Relaxed structures from a DFT study of Zr(NEtMe)4 adsorbed on α-quartz SiO2(0001) with 9.7 geminal silanols per nm²

They can include metastable forms and reference structures, such as a clean host or a free molecule. Learned potentials proposed many of the starting structures, and made any amorphous part.

A slab (C12H60N4O84Si35Zr), relaxed in r2SCAN+rVV10 with the first 56 atoms held:
196
Lattice="12.8783 0 0 -6.4392 11.153 0 0 0 33" pbc="T T F"
O 4.898 0.035 5
H 0.004 0.703 5.009
O 0.299 1.628 5
H 8.283 2.296 5.009
O 8.578 3.221 5
H 3.683 3.89 5.009
O 3.978 4.815 5
H -0.916 5.483 5.009
O -0.621 6.408 5
H 7.363 7.076 5.009
O 7.658 8.001 5
H 2.764 8.669 5.009
O 3.058 9.595 5
H -1.836 10.263 5.009
H 6.634 0.006 5.192
H 2.035 1.599 5.192
H 10.314 3.192 5.192
H 5.714 4.786 5.192
H 1.115 6.379 5.192
H -3.485 7.972 5.192
H 4.794 9.565 5.192
O 7.541 0.274 5.441
O 2.942 1.867 5.441
O -1.658 3.46 5.441
O 6.621 5.053 5.441
O 2.022 6.647 5.441
O -2.578 8.24 5.441
O 5.701 9.833 5.441
Si 4.106 0.968 6.098
Si -0.493 2.562 6.098
Si 7.786 4.155 6.098
Si 3.187 5.748 6.098
Si -1.413 7.341 6.098
Si 6.866 8.935 6.098
Si 2.267 10.528 6.098
O 9.677 0.513 6.697
O 5.077 2.107 6.697
O 0.478 3.7 6.697
O 8.757 5.293 6.697
O 4.157 6.887 6.697
O -0.442 8.48 6.697
O -5.042 10.073 6.697
O -0.869 1.538 7.291
O 7.41 3.131 7.291
O 2.81 4.724 7.291
O -1.789 6.317 7.291
O 6.49 7.911 7.291
O 1.891 9.504 7.291
O -2.709 11.097 7.291
Si 10.744 0.739 7.89
Si 6.144 2.333 7.89
Si 1.545 3.926 7.89
Si -3.054 5.519 7.89
Si 5.224 7.113 7.89
Si 0.625 8.706 7.89
Si -3.974 10.299 7.89
O 6.619 0.914 8.485
O 2.015 2.506 8.486
O 10.295 4.099 8.486
O 5.698 5.693 8.484
O 1.098 7.284 8.48
O -3.5 8.879 8.482
O 4.778 10.473 8.487
O 10.065 1.575 9.096
O 5.463 3.168 9.094
O 0.865 4.76 9.095
O 9.149 6.354 9.097
O 4.546 7.949 9.095
O -0.049 9.539 9.097
O -4.653 11.133 9.096
Si 1.746 1.474 9.7
Si 10.027 3.069 9.702
Si 5.424 4.662 9.697
Si 0.823 6.256 9.695
Si -3.77 7.849 9.697
Si 4.509 9.442 9.701
Si -0.09 11.034 9.697
O 4.891 0.081 10.363
O 0.297 1.681 10.383
O 8.578 3.281 10.384
O 3.972 4.877 10.371
O -0.629 6.468 10.368
O 7.654 8.056 10.369
O 3.057 9.654 10.379
O 7.488 0.118 10.82
O 2.892 1.711 10.816
O -1.706 3.307 10.819
O 6.565 4.896 10.819
O 1.962 6.494 10.817
O -2.629 8.092 10.818
O 5.652 9.679 10.82
Si 4.192 1.026 11.473
Si -0.411 2.626 11.49
Si 7.862 4.22 11.491
Si 3.265 5.82 11.479
Si -1.333 7.406 11.483
Si 6.949 8.991 11.484
Si 2.348 10.593 11.489
O 9.854 0.536 11.998
O 5.272 2.113 11.968
O 0.661 3.72 11.994
O 8.92 5.323 12.001
O 4.325 6.924 11.98
O -0.261 8.495 11.996
O -4.858 10.082 11.993
O 3.746 0.201 12.79
O -0.865 1.801 12.805
O 7.41 3.389 12.802
O 2.823 4.99 12.794
O -1.787 6.572 12.789
O 6.498 8.155 12.791
O 1.897 9.764 12.801
Si 10.765 0.894 13.292
Si 6.162 2.475 13.276
Si 1.577 4.081 13.282
Si -3.037 5.675 13.288
Si 5.241 7.262 13.277
Si 0.65 8.857 13.288
Si -3.946 10.456 13.28
O 6.904 1.234 14.002
O 2.325 2.833 13.991
O -2.293 4.418 13.987
O 5.963 5.993 13.974
O 1.398 7.612 14.002
O -3.204 9.217 14.011
O 5.069 10.8 14.006
H 6.498 0.364 14.188
H 1.918 1.96 14.171
H 4.251 3.16 14.237
H 10.175 3.549 14.173
H 5.536 5.135 14.163
H 0.987 6.75 14.208
H -3.616 8.361 14.242
H 4.667 9.928 14.194
H 0.621 0.018 14.29
O 1.572 0.229 14.267
H 8.888 1.601 14.296
O 9.842 1.793 14.302
O 5.206 3.358 14.267
H -0.295 4.784 14.296
O 0.659 4.976 14.297
H 7.979 6.379 14.319
O 8.932 6.575 14.309
H 3.372 7.969 14.287
O 4.327 8.161 14.294
H -1.228 9.558 14.291
O -0.274 9.757 14.295
H -1.196 6.842 15.387
H 7.235 8.927 15.394
H 7.251 4.22 15.68
H 8.959 4.399 16.098
H 6.66 7.439 16.168
H -1.947 8.206 16.222
C -1.352 7.303 16.377
C 7.015 8.452 16.366
C 7.967 4.2 16.514
H -1.156 4.632 16.544
H 5.147 4.291 16.64
H -3.894 10.245 16.563
H -0.359 7.606 16.744
H 6.18 9.022 16.803
H 7.97 3.171 16.91
H 5.04 5.993 17.115
N -4.704 8.432 17.233
N -2.017 6.401 17.29
C 5.157 4.974 17.491
C -1.249 5.188 17.494
N 7.654 5.169 17.545
C -4.242 9.784 17.501
H -0.219 5.443 17.793
H -5.088 10.407 17.839
H 4.293 4.738 18.118
Zr 8.958 6.692 18.054
H 9.992 3.986 18.281
C 6.452 4.839 18.292
H -2.274 9.241 18.261
C -1.865 4.277 18.545
C -3.134 9.859 18.539
H -1.284 3.359 18.645
H -2.778 10.887 18.633
H 6.526 3.81 18.683
H 6.396 5.492 19.17
H -1.891 4.763 19.523
H -3.482 9.525 19.517
H 7 7.614 19.894
N -3.886 6.976 20.099
H -1.851 6.825 20.467
C 7.752 7.453 20.677
C -2.774 7.008 21.026
H 7.891 8.423 21.184
H 7.313 6.76 21.407
H -2.676 8.021 21.455
H 9.897 4.985 21.775
C -2.884 5.999 22.168
H -1.998 6.041 22.806
H 9.125 6.202 22.796

A slab (C12H60N4O84Si35Zr), relaxed in r2SCAN+rVV10 with the first 56 atoms held:
196
Lattice="12.8783 0 0 -6.4392 11.153 0 0 0 33" pbc="T T F"
O 4.898 0.035 5
H 0.004 0.703 5.009
O 0.299 1.628 5
H 8.283 2.296 5.009
O 8.578 3.221 5
H 3.683 3.89 5.009
O 3.978 4.815 5
H -0.916 5.483 5.009
O -0.621 6.408 5
H 7.363 7.076 5.009
O 7.658 8.001 5
H 2.764 8.669 5.009
O 3.058 9.595 5
H -1.836 10.263 5.009
H 6.634 0.006 5.192
H 2.035 1.599 5.192
H 10.314 3.192 5.192
H 5.714 4.786 5.192
H 1.115 6.379 5.192
H -3.485 7.972 5.192
H 4.794 9.565 5.192
O 7.541 0.274 5.441
O 2.942 1.867 5.441
O -1.658 3.46 5.441
O 6.621 5.053 5.441
O 2.022 6.647 5.441
O -2.578 8.24 5.441
O 5.701 9.833 5.441
Si 4.106 0.968 6.098
Si -0.493 2.562 6.098
Si 7.786 4.155 6.098
Si 3.187 5.748 6.098
Si -1.413 7.341 6.098
Si 6.866 8.935 6.098
Si 2.267 10.528 6.098
O 9.677 0.513 6.697
O 5.077 2.107 6.697
O 0.478 3.7 6.697
O 8.757 5.293 6.697
O 4.157 6.887 6.697
O -0.442 8.48 6.697
O -5.042 10.073 6.697
O -0.869 1.538 7.291
O 7.41 3.131 7.291
O 2.81 4.724 7.291
O -1.789 6.317 7.291
O 6.49 7.911 7.291
O 1.891 9.504 7.291
O -2.709 11.097 7.291
Si 10.744 0.739 7.89
Si 6.144 2.333 7.89
Si 1.545 3.926 7.89
Si -3.054 5.519 7.89
Si 5.224 7.113 7.89
Si 0.625 8.706 7.89
Si -3.974 10.299 7.89
O 6.617 0.912 8.483
O 2.018 2.505 8.481
O 10.297 4.101 8.49
O 5.697 5.692 8.483
O 1.099 7.287 8.486
O -3.503 8.88 8.487
O 4.775 10.471 8.485
O 10.068 1.575 9.095
O 5.467 3.168 9.096
O 0.87 4.759 9.098
O 9.141 6.356 9.093
O 4.546 7.944 9.096
O -0.059 9.54 9.092
O -4.652 11.134 9.095
Si 1.747 1.477 9.697
Si 10.029 3.067 9.702
Si 5.43 4.663 9.699
Si 0.83 6.254 9.7
Si -3.774 7.849 9.702
Si 4.501 9.439 9.698
Si -0.098 11.034 9.695
O 4.889 0.097 10.369
O 0.295 1.687 10.371
O 8.575 3.266 10.377
O 3.98 4.871 10.38
O -0.624 6.459 10.372
O 7.656 8.064 10.385
O 3.043 9.636 10.364
O 7.481 0.112 10.818
O 2.887 1.719 10.817
O -1.707 3.306 10.822
O 6.578 4.902 10.813
O 1.972 6.491 10.819
O -2.629 8.081 10.819
O 5.639 9.677 10.821
Si 4.185 1.036 11.482
Si -0.411 2.618 11.489
Si 7.871 4.215 11.482
Si 3.27 5.811 11.488
Si -1.33 7.4 11.482
Si 6.941 9.005 11.491
Si 2.341 10.58 11.475
O 9.857 0.52 11.964
O 5.252 2.132 11.99
O 0.659 3.704 12.011
O 8.952 5.301 11.981
O 4.338 6.907 11.996
O -0.258 8.495 11.981
O -4.881 10.111 11.998
O 3.737 0.201 12.789
O -0.868 1.774 12.789
O 7.413 3.396 12.798
O 2.819 4.982 12.8
O -1.772 6.571 12.797
O 6.492 8.177 12.806
O 1.899 9.758 12.795
Si 10.747 0.886 13.268
Si 6.163 2.491 13.283
Si 1.58 4.068 13.296
Si -3.017 5.656 13.277
Si 5.246 7.267 13.292
Si 0.648 8.852 13.278
Si -3.952 10.454 13.284
O 6.907 1.238 13.988
O 2.344 2.827 14.001
O -2.276 4.409 13.992
O 5.991 6.019 14.004
O 1.387 7.604 13.995
O -3.205 9.188 13.961
O 5.021 10.797 14.016
H 6.491 0.375 14.184
H 8.849 1.608 14.225
O 9.803 1.807 14.237
H 1.94 1.965 14.228
H 10.185 3.542 14.174
H 5.582 5.15 14.19
H 0.979 6.736 14.187
H -3.622 8.327 14.161
H 4.615 9.924 14.189
H 0.63 0.033 14.329
O 1.587 0.203 14.31
H 4.29 3.187 14.294
O 5.244 3.39 14.294
H -0.291 4.756 14.318
O 0.661 4.962 14.312
H 7.973 6.351 14.269
O 8.928 6.544 14.283
H 3.359 7.956 14.284
O 4.312 8.156 14.3
H -1.236 9.559 14.27
O -0.281 9.749 14.282
H -0.603 2.362 15.437
H 4.225 0.968 15.56
H 7.753 8.188 15.745
H 6.596 9.523 15.811
H -2.634 10.537 16.215
H 0.892 2.678 16.328
C -0.161 2.413 16.446
C 7.065 8.733 16.404
C 4.11 0.396 16.501
H 10.591 1.003 16.489
H -0.245 10.971 16.571
H 6.27 8.027 16.693
H 3.359 3 16.772
H -3.487 7.137 16.929
H -0.659 3.25 16.961
C 5.467 0.333 17.2
N -0.31 1.165 17.164
H 4.741 9.87 17.178
N 3.041 0.968 17.294
C 11.167 0.87 17.415
H 5.861 1.329 17.413
N -5.146 9.291 17.561
C 3.252 2.355 17.659
H -2.543 8.38 17.759
C -3.318 7.621 17.892
C 4.492 10.614 17.935
Zr 1.291 0.155 18.013
H 10.75 1.604 18.13
H -1.052 10.941 18.142
H 2.397 2.734 18.232
H 3.443 10.483 18.205
H 4.14 2.508 18.288
C -4.597 8.261 18.43
H -2.941 6.864 18.584
H 7.525 7.477 18.6
H 5.083 10.393 18.83
H -4.395 8.699 19.413
H -2.835 10.168 19.799
H 3.991 0.727 19.969
H 12.129 1.14 19.973
N 1.229 0.413 20.078
C -2.826 11.006 20.502
C 0.013 0.887 20.713
C 2.237 0.126 21.081
H 0.199 1.793 21.31
H -2.122 10.757 21.298
H 12.461 0.135 21.394
H -4.521 10.421 21.699
H 2.314 0.977 21.778

A slab (C12H60N4O84Si35Zr), relaxed in r2SCAN+rVV10 with the first 56 atoms held:
196
Lattice="12.8783 0 0 -6.4392 11.153 0 0 0 33" pbc="T T F"
O 4.898 0.035 5
H 0.004 0.703 5.009
O 0.299 1.628 5
H 8.283 2.296 5.009
O 8.578 3.221 5
H 3.683 3.89 5.009
O 3.978 4.815 5
H -0.916 5.483 5.009
O -0.621 6.408 5
H 7.363 7.076 5.009
O 7.658 8.001 5
H 2.764 8.669 5.009
O 3.058 9.595 5
H -1.836 10.263 5.009
H 6.634 0.006 5.192
H 2.035 1.599 5.192
H 10.314 3.192 5.192
H 5.714 4.786 5.192
H 1.115 6.379 5.192
H -3.485 7.972 5.192
H 4.794 9.565 5.192
O 7.541 0.274 5.441
O 2.942 1.867 5.441
O -1.658 3.46 5.441
O 6.621 5.053 5.441
O 2.022 6.647 5.441
O -2.578 8.24 5.441
O 5.701 9.833 5.441
Si 4.106 0.968 6.098
Si -0.493 2.562 6.098
Si 7.786 4.155 6.098
Si 3.187 5.748 6.098
Si -1.413 7.341 6.098
Si 6.866 8.935 6.098
Si 2.267 10.528 6.098
O 9.677 0.513 6.697
O 5.077 2.107 6.697
O 0.478 3.7 6.697
O 8.757 5.293 6.697
O 4.157 6.887 6.697
O -0.442 8.48 6.697
O -5.042 10.073 6.697
O -0.869 1.538 7.291
O 7.41 3.131 7.291
O 2.81 4.724 7.291
O -1.789 6.317 7.291
O 6.49 7.911 7.291
O 1.891 9.504 7.291
O -2.709 11.097 7.291
Si 10.744 0.739 7.89
Si 6.144 2.333 7.89
Si 1.545 3.926 7.89
Si -3.054 5.519 7.89
Si 5.224 7.113 7.89
Si 0.625 8.706 7.89
Si -3.974 10.299 7.89
O 6.618 0.914 8.486
O 2.018 2.505 8.482
O 10.3 4.1 8.484
O 5.693 5.691 8.484
O 1.097 7.286 8.486
O -3.501 8.88 8.486
O 4.777 10.473 8.488
O 10.063 1.576 9.094
O 5.465 3.168 9.096
O 0.866 4.76 9.095
O 9.146 6.353 9.095
O 4.547 7.946 9.096
O -0.054 9.541 9.095
O -4.653 11.134 9.095
Si 1.748 1.476 9.697
Si 10.027 3.07 9.699
Si 5.423 4.662 9.7
Si 0.824 6.254 9.699
Si -3.773 7.847 9.699
Si 4.507 9.44 9.7
Si -0.091 11.035 9.699
O 4.896 0.091 10.374
O 0.297 1.686 10.374
O 8.577 3.289 10.376
O 3.971 4.868 10.378
O -0.63 6.461 10.372
O 7.651 8.055 10.37
O 3.051 9.639 10.37
O 7.492 0.116 10.819
O 2.892 1.716 10.814
O -1.71 3.304 10.82
O 6.566 4.904 10.817
O 1.963 6.488 10.822
O -2.633 8.082 10.821
O 5.649 9.677 10.82
Si 4.189 1.035 11.48
Si -0.412 2.624 11.485
Si 7.864 4.226 11.486
Si 3.262 5.808 11.488
Si -1.335 7.399 11.486
Si 6.946 8.99 11.485
Si 2.35 10.582 11.481
O 9.87 0.515 11.978
O 5.259 2.128 11.986
O 0.653 3.722 11.994
O 8.922 5.326 12.003
O 4.327 6.907 11.992
O -0.263 8.492 11.989
O -4.859 10.082 11.991
O 3.737 0.209 12.793
O -0.857 1.789 12.796
O 7.415 3.388 12.791
O 2.814 4.981 12.803
O -1.78 6.566 12.797
O 6.495 8.155 12.792
O 1.9 9.755 12.796
Si 10.778 0.871 13.274
Si 6.169 2.482 13.282
Si 1.564 4.076 13.289
Si -3.033 5.67 13.291
Si 5.244 7.256 13.285
Si 0.642 8.861 13.283
Si -3.941 10.443 13.278
O 6.911 1.232 13.991
O 2.304 2.823 13.998
O -2.293 4.405 13.982
O 5.969 6.001 13.999
O 1.371 7.619 14.019
O -3.172 9.199 13.972
O 5.09 10.779 13.984
H 6.501 0.362 14.173
H 1.896 1.954 14.183
H 10.166 3.545 14.18
H 5.559 5.13 14.174
H 0.959 6.752 14.207
H -3.582 8.34 14.2
H -1.242 9.59 14.248
H 4.681 9.914 14.188
O 1.57 0.175 14.293
H 8.889 1.562 14.276
O 9.844 1.756 14.282
H 4.284 3.173 14.278
O 5.237 3.372 14.291
H -0.313 4.775 14.292
O 0.641 4.97 14.303
O 8.957 6.582 14.316
H 3.369 7.971 14.286
O 4.324 8.16 14.295
O -0.286 9.781 14.269
H -5.823 11.126 14.274
H 8.012 6.37 14.406
H 8.141 3.624 15.385
H 6.896 8.499 15.51
H -1.335 7.816 15.734
H -1.829 6.132 15.933
H 7.043 4.721 16.226
H -4.469 8.942 16.301
C 7.79 3.941 16.381
H 10.113 2.851 16.546
C -1.392 6.988 16.454
C 7.372 8.656 16.497
H -6.113 10.728 16.594
H -0.357 6.722 16.726
H 5.47 6.722 16.668
H 7.279 3.071 16.824
H -1.002 9.758 16.95
N 8.88 4.416 17.206
N 7.392 7.413 17.244
C 6.659 9.818 17.186
H 5.591 9.626 17.306
C 9.834 3.357 17.482
H -1.205 4.508 17.503
C 6.075 6.896 17.57
N -2.181 7.313 17.626
H -2.569 10.046 17.72
C -1.543 9.713 17.897
Zr 8.938 6.309 18.043
H 9.361 2.578 18.106
H 6.162 5.935 18.093
C -1.777 3.853 18.162
H 5.503 7.558 18.234
H 7.088 10.005 18.172
H -1.14 3.009 18.432
C -1.535 8.299 18.476
H -1.067 10.416 18.585
H -0.493 7.993 18.67
H -1.987 4.403 19.085
H -2.033 8.304 19.451
H -4.101 8.854 19.756
H 7.082 8.408 19.945
H 8.839 4.018 20.014
N 8.647 6.117 20.098
C -4.846 8.492 20.472
C 8.717 4.819 20.745
C 8.426 7.159 21.083
H -4.946 9.253 21.248
H 7.798 4.605 21.312
H 9.555 4.756 21.458
H -3.552 7.287 21.71
H 7.627 6.846 21.775

A slab (C12H60N4O84Si35Zr), relaxed in r2SCAN+rVV10 with the first 56 atoms held:
196
Lattice="12.8783 0 0 -6.4392 11.153 0 0 0 33" pbc="T T F"
O 4.898 0.035 5
H 0.004 0.703 5.009
O 0.299 1.628 5
H 8.283 2.296 5.009
O 8.578 3.221 5
H 3.683 3.89 5.009
O 3.978 4.815 5
H -0.916 5.483 5.009
O -0.621 6.408 5
H 7.363 7.076 5.009
O 7.658 8.001 5
H 2.764 8.669 5.009
O 3.058 9.595 5
H -1.836 10.263 5.009
H 6.634 0.006 5.192
H 2.035 1.599 5.192
H 10.314 3.192 5.192
H 5.714 4.786 5.192
H 1.115 6.379 5.192
H -3.485 7.972 5.192
H 4.794 9.565 5.192
O 7.541 0.274 5.441
O 2.942 1.867 5.441
O -1.658 3.46 5.441
O 6.621 5.053 5.441
O 2.022 6.647 5.441
O -2.578 8.24 5.441
O 5.701 9.833 5.441
Si 4.106 0.968 6.098
Si -0.493 2.562 6.098
Si 7.786 4.155 6.098
Si 3.187 5.748 6.098
Si -1.413 7.341 6.098
Si 6.866 8.935 6.098
Si 2.267 10.528 6.098
O 9.677 0.513 6.697
O 5.077 2.107 6.697
O 0.478 3.7 6.697
O 8.757 5.293 6.697
O 4.157 6.887 6.697
O -0.442 8.48 6.697
O -5.042 10.073 6.697
O -0.869 1.538 7.291
O 7.41 3.131 7.291
O 2.81 4.724 7.291
O -1.789 6.317 7.291
O 6.49 7.911 7.291
O 1.891 9.504 7.291
O -2.709 11.097 7.291
Si 10.744 0.739 7.89
Si 6.144 2.333 7.89
Si 1.545 3.926 7.89
Si -3.054 5.519 7.89
Si 5.224 7.113 7.89
Si 0.625 8.706 7.89
Si -3.974 10.299 7.89
O 6.636 0.91 8.466
O 2.01 2.504 8.492
O 10.305 4.11 8.5
O 5.684 5.686 8.479
O 1.098 7.287 8.491
O -3.5 8.881 8.483
O 4.793 10.483 8.499
O 10.05 1.579 9.082
O 5.469 3.16 9.098
O 0.862 4.755 9.092
O 9.13 6.374 9.091
O 4.578 7.959 9.108
O -0.079 9.531 9.08
O -4.655 11.127 9.099
Si 1.721 1.468 9.698
Si 10.013 3.066 9.698
Si 5.414 4.656 9.692
Si 0.817 6.247 9.693
Si -3.767 7.869 9.715
Si 4.537 9.453 9.72
Si -0.125 11.029 9.662
O 4.842 0.112 10.272
O 0.254 1.657 10.348
O 8.551 3.289 10.347
O 3.949 4.836 10.35
O -0.637 6.432 10.366
O 3.065 9.655 10.365
O 7.714 8.168 10.465
O 7.423 0.07 10.819
O 2.84 1.7 10.844
O -1.74 3.278 10.841
O 6.551 4.911 10.816
O 1.952 6.47 10.823
O -2.599 8.089 10.809
O 5.663 9.711 10.855
Si 4.17 1.007 11.438
Si -0.451 2.559 11.489
Si 7.855 4.225 11.466
Si 3.247 5.768 11.468
Si -1.325 7.383 11.477
Si 2.313 10.581 11.456
Si 6.955 9.066 11.59
O 9.753 0.594 11.934
O 5.248 2.116 11.912
O 0.632 3.639 12.005
O 8.935 5.305 11.984
O 4.327 6.849 11.967
O -0.234 8.461 11.968
O -4.953 10.175 12.251
O 3.814 0.128 12.731
O -0.905 1.707 12.786
O 7.405 3.379 12.769
O 2.795 4.927 12.776
O -1.771 6.555 12.794
O 6.45 8.136 12.81
O 1.913 9.731 12.779
Si 10.67 0.861 13.245
Si 6.153 2.458 13.209
Si 1.578 3.982 13.268
Si -3.021 5.645 13.274
Si 5.218 7.209 13.273
Si 0.66 8.831 13.262
Si -3.87 10.497 13.444
O 6.894 1.201 13.912
O 2.344 2.747 13.98
O -2.275 4.386 13.972
O 5.974 5.962 13.979
O 1.381 7.571 13.991
O -3.12 9.153 13.993
O 4.801 10.702 13.96
H 6.493 0.32 14.064
H 2.098 1.771 14.119
H 10.179 3.513 14.122
H 5.569 5.087 14.142
H 4.383 9.832 14.086
H 8.833 1.64 14.238
O 9.789 1.824 14.246
H 4.26 3.152 14.169
O 5.216 3.337 14.226
H 0.963 6.71 14.171
H 3.281 7.82 14.222
H -3.57 8.317 14.21
H -0.302 4.689 14.252
O 0.66 4.829 14.337
H 7.979 6.345 14.265
O 8.937 6.514 14.309
O 4.23 8.04 14.279
H -1.223 9.536 14.268
O -0.265 9.734 14.262
O 1.979 0.271 14.614
H 6.794 9.604 15.067
H -0.414 0.875 15.514
H 1.327 2.505 15.729
H 7.007 7.94 15.656
H 5.51 1.209 15.877
H -1.034 2.502 15.885
C 6.726 8.964 15.946
H 5.67 8.938 16.233
C -0.435 1.667 16.262
H 3.936 1.876 16.269
H -2.029 8.363 16.462
C 4.731 1.208 16.645
N 0.942 2.094 16.58
H -0.323 10.188 16.731
H 2.715 4.147 16.824
Zr 2.19 0.051 16.855
N -2.221 11.035 16.906
N -5.3 9.452 17.015
H 11.963 1.287 17.165
H 0.234 3.953 17.26
C -1.693 8.696 17.447
C -1.202 10.129 17.388
H 5.151 1.695 17.541
C 0.939 3.178 17.586
C 2.318 3.773 17.772
H 8.103 7.59 17.827
H -0.895 8.032 17.785
H 5.643 7.576 18.027
C 7.608 8.525 18.141
H -2.533 8.594 18.135
H 3.011 3.037 18.18
H -0.859 10.449 18.388
H 0.567 2.761 18.522
H 2.272 4.614 18.464
C 6.238 8.173 18.719
H -0.002 0.243 18.912
N 2.093 0.422 18.916
H -4.65 8.965 18.924
H 5.673 9.074 18.964
H 4.069 0.988 19.245
C 0.824 0.379 19.614
H 6.364 7.59 19.634
C 3.181 0.733 19.828
H 0.633 1.301 20.188
H -2.596 9.864 20.219
H -5.678 10.699 20.329
H 2.929 1.629 20.423
C -2.895 10.75 20.783
H -3.731 10.476 21.428
H -2.062 11.042 21.427

A slab (C12H60N4O84Si35Zr), relaxed in r2SCAN+rVV10 with the first 56 atoms held:
196
Lattice="12.8783 0 0 -6.4392 11.153 0 0 0 33" pbc="T T F"
O 4.898 0.035 5
H 0.004 0.703 5.009
O 0.299 1.628 5
H 8.283 2.296 5.009
O 8.578 3.221 5
H 3.683 3.89 5.009
O 3.978 4.815 5
H -0.916 5.483 5.009
O -0.621 6.408 5
H 7.363 7.076 5.009
O 7.658 8.001 5
H 2.764 8.669 5.009
O 3.058 9.595 5
H -1.836 10.263 5.009
H 6.634 0.006 5.192
H 2.035 1.599 5.192
H 10.314 3.192 5.192
H 5.714 4.786 5.192
H 1.115 6.379 5.192
H -3.485 7.972 5.192
H 4.794 9.565 5.192
O 7.541 0.274 5.441
O 2.942 1.867 5.441
O -1.658 3.46 5.441
O 6.621 5.053 5.441
O 2.022 6.647 5.441
O -2.578 8.24 5.441
O 5.701 9.833 5.441
Si 4.106 0.968 6.098
Si -0.493 2.562 6.098
Si 7.786 4.155 6.098
Si 3.187 5.748 6.098
Si -1.413 7.341 6.098
Si 6.866 8.935 6.098
Si 2.267 10.528 6.098
O 9.677 0.513 6.697
O 5.077 2.107 6.697
O 0.478 3.7 6.697
O 8.757 5.293 6.697
O 4.157 6.887 6.697
O -0.442 8.48 6.697
O -5.042 10.073 6.697
O -0.869 1.538 7.291
O 7.41 3.131 7.291
O 2.81 4.724 7.291
O -1.789 6.317 7.291
O 6.49 7.911 7.291
O 1.891 9.504 7.291
O -2.709 11.097 7.291
Si 10.744 0.739 7.89
Si 6.144 2.333 7.89
Si 1.545 3.926 7.89
Si -3.054 5.519 7.89
Si 5.224 7.113 7.89
Si 0.625 8.706 7.89
Si -3.974 10.299 7.89
O 6.61 0.908 8.48
O 2.012 2.505 8.489
O 10.307 4.109 8.498
O 5.693 5.687 8.471
O 1.104 7.288 8.487
O -3.502 8.88 8.482
O 4.79 10.48 8.495
O 10.053 1.576 9.084
O 5.47 3.164 9.096
O 0.865 4.756 9.093
O 9.131 6.372 9.09
O 4.577 7.953 9.109
O -0.076 9.531 9.084
O -4.651 11.129 9.1
Si 1.737 1.471 9.701
Si 10.018 3.064 9.697
Si 5.421 4.661 9.687
Si 0.824 6.249 9.691
Si -3.766 7.867 9.713
Si 4.535 9.449 9.715
Si -0.128 11.025 9.683
O 4.855 0.083 10.344
O 8.554 3.283 10.343
O 3.959 4.854 10.346
O 0.273 1.665 10.36
O -0.632 6.441 10.358
O 3.063 9.642 10.362
O 7.708 8.153 10.458
O 7.446 0.083 10.813
O 2.867 1.71 10.832
O -1.734 3.275 10.838
O 6.559 4.916 10.809
O 1.956 6.476 10.823
O -2.598 8.092 10.806
O 5.661 9.709 10.848
Si 4.169 1.012 11.48
Si -0.437 2.575 11.491
Si 7.865 4.231 11.455
Si 3.258 5.783 11.466
Si -1.316 7.393 11.47
Si 2.327 10.579 11.452
Si 6.96 9.07 11.574
O 9.796 0.571 11.924
O 5.263 2.111 11.943
O 0.633 3.667 12.003
O 8.952 5.313 11.952
O 4.33 6.872 11.968
O -0.223 8.47 11.96
O -4.936 10.179 12.205
O 3.759 0.193 12.799
O -0.887 1.724 12.793
O 7.422 3.401 12.768
O 2.817 4.934 12.772
O -1.758 6.561 12.785
O 6.459 8.162 12.817
O 1.919 9.748 12.782
Si 10.691 0.868 13.238
Si 6.175 2.481 13.227
Si -3.01 5.649 13.248
Si 1.581 4.015 13.265
Si 5.22 7.237 13.271
Si 0.663 8.845 13.26
Si -3.913 10.493 13.456
O 6.932 1.236 13.94
O 2.338 2.764 13.96
O -2.276 4.389 13.95
O 5.97 5.994 13.988
O 1.391 7.596 13.997
O -3.117 9.153 13.959
O 4.841 10.732 13.994
H 6.531 0.357 14.102
H 10.173 3.519 14.101
H 5.574 5.113 14.144
H 4.439 9.847 14.094
H 8.832 1.636 14.214
O 9.789 1.824 14.225
H 2.001 1.854 14.16
H 4.293 3.176 14.209
O 5.246 3.38 14.234
H 7.98 6.358 14.214
H 0.988 6.722 14.16
H 3.291 7.873 14.225
H -3.545 8.302 14.163
H -1.228 9.554 14.243
O -0.27 9.755 14.245
H -0.282 4.742 14.257
O 0.676 4.913 14.299
O 8.939 6.519 14.273
O 4.242 8.091 14.272
O 1.824 0.152 14.643
H 7.019 8.917 15.263
H -0.287 0.536 15.421
H 4.884 1.08 15.398
H 0.675 2.614 15.661
H -1.083 2.723 15.725
H 7.383 7.367 16.045
H 3.45 1.814 16.108
C 6.925 8.352 16.199
C 4.314 1.17 16.33
C -0.197 2.371 16.267
N -0.248 0.893 16.378
H 5.852 8.199 16.361
H 10.511 0.833 16.507
H -0.602 10.273 16.621
H -2.191 8.337 16.835
N -2.536 11.038 16.839
Zr -4.584 10.909 16.862
C 11.388 0.438 17.029
H 4.943 1.727 17.042
H 4.913 10.502 17.012
N 7.564 9.062 17.293
H 0.023 4.16 17.409
C -1.416 10.283 17.36
C -0.09 3.091 17.597
C -1.794 8.857 17.711
H 11.364 0.771 18.063
H -0.924 8.308 18.076
H 0.776 2.742 18.16
H -0.981 2.958 18.211
H -1.006 10.791 18.251
H 5.777 7.116 18.363
H 8.245 7.397 18.366
C 7.613 8.286 18.521
H -2.56 8.834 18.488
N 1.813 0.478 18.822
H 3.596 1.556 18.795
C 6.25 7.832 19.037
H 5.574 8.681 19.159
H 6.345 10.829 19.175
H -4.772 8.896 19.282
C 2.852 1.22 19.52
C 0.643 0.312 19.663
H 0.159 1.272 19.908
H 2.423 2.131 19.973
H 6.364 7.346 20.008
H -2.434 10.667 20.178
C 3.565 0.416 20.607
H -5.549 10.982 20.618
H 4.365 1.009 21.057
H 2.888 0.117 21.408
